Relaxed crystal structures

RbAsO2 (Pbcm), relaxed in r2SCAN:
{"group": "Pbcm", "cell": {"a": 7.43, "b": 7.809, "c": 5.484}, "sites": [["Rb", "4d", 0.361, 0.8987, 0.25], ["As", "4d", 0.1507, 0.3642, 0.25], ["O", "4d", 0.2763, 0.5442, 0.25], ["O", "4c", 0.2692, 0.25, 0]]}

CsAsO2 (P-4), relaxed in r2SCAN:
{"group": "P-4", "cell": {"a": 8.017, "c": 6.393}, "sites": [["Cs", "1b", 0, 0, 0.5], ["Cs", "1c", 0.5, 0.5, 0], ["Cs", "2g", 0, 0.5, 0.5218], ["As", "4h", 0.1366, 0.2594, 0.0188], ["O", "4h", 0.9304, 0.1993, 0.1171], ["O", "4h", 0.242, 0.2557, 0.2482]]}

CsAsO2 (P-4), relaxed in r2SCAN:
{"group": "P-4", "cell": {"a": 7.981, "c": 5.937}, "sites": [["Cs", "1b", 0, 0, 0.5], ["Cs", "1d", 0.5, 0.5, 0.5], ["Cs", "2g", 0, 0.5, 0.5055], ["As", "4h", 0.1926, 0.2443, 0.0138], ["O", "4h", 0.9671, 0.2315, 0.0879], ["O", "4h", 0.2656, 0.2494, 0.281]]}

CsSbO2 (P-4), relaxed in r2SCAN:
{"group": "P-4", "cell": {"a": 8.092, "c": 6.291}, "sites": [["Cs", "1b", 0, 0, 0.5], ["Cs", "1d", 0.5, 0.5, 0.5], ["Cs", "2g", 0, 0.5, 0.5001], ["Sb", "4h", 0.2047, 0.2614, 0.0223], ["O", "4h", 0.9645, 0.243, 0.0887], ["O", "4h", 0.2702, 0.2466, 0.3086]]}

RbAsO2 (I-4), relaxed in r2SCAN:
{"group": "I-4", "cell": {"a": 7.673, "c": 11.453}, "sites": [["Rb", "4e", 0, 0, 0.2662], ["Rb", "2c", 0, 0.5, 0.25], ["Rb", "2d", 0, 0.5, 0.75], ["As", "8g", 0.1814, 0.2546, 0.0137], ["O", "8g", 0.9511, 0.2237, 0.0584], ["O", "8g", 0.2624, 0.2365, 0.1505]]}

CsAsO2 (I-4), relaxed in r2SCAN:
{"group": "I-4", "cell": {"a": 8.09, "c": 11.7}, "sites": [["Cs", "4e", 0, 0, 0.2811], ["Cs", "2c", 0, 0.5, 0.25], ["Cs", "2d", 0, 0.5, 0.75], ["As", "8g", 0.169, 0.242, 0.0113], ["O", "8g", 0.953, 0.2096, 0.0593], ["O", "8g", 0.2543, 0.2281, 0.1429]]}

RbAsO2 (I-4), relaxed in PBEsol:
{"group": "I-4", "cell": {"a": 7.638, "c": 11.479}, "sites": [["Rb", "4e", 0, 0, 0.2617], ["Rb", "2c", 0, 0.5, 0.25], ["Rb", "2d", 0, 0.5, 0.75], ["As", "8g", 0.1862, 0.2557, 0.0145], ["O", "8g", 0.9523, 0.2286, 0.0584], ["O", "8g", 0.2655, 0.2374, 0.1527]]}
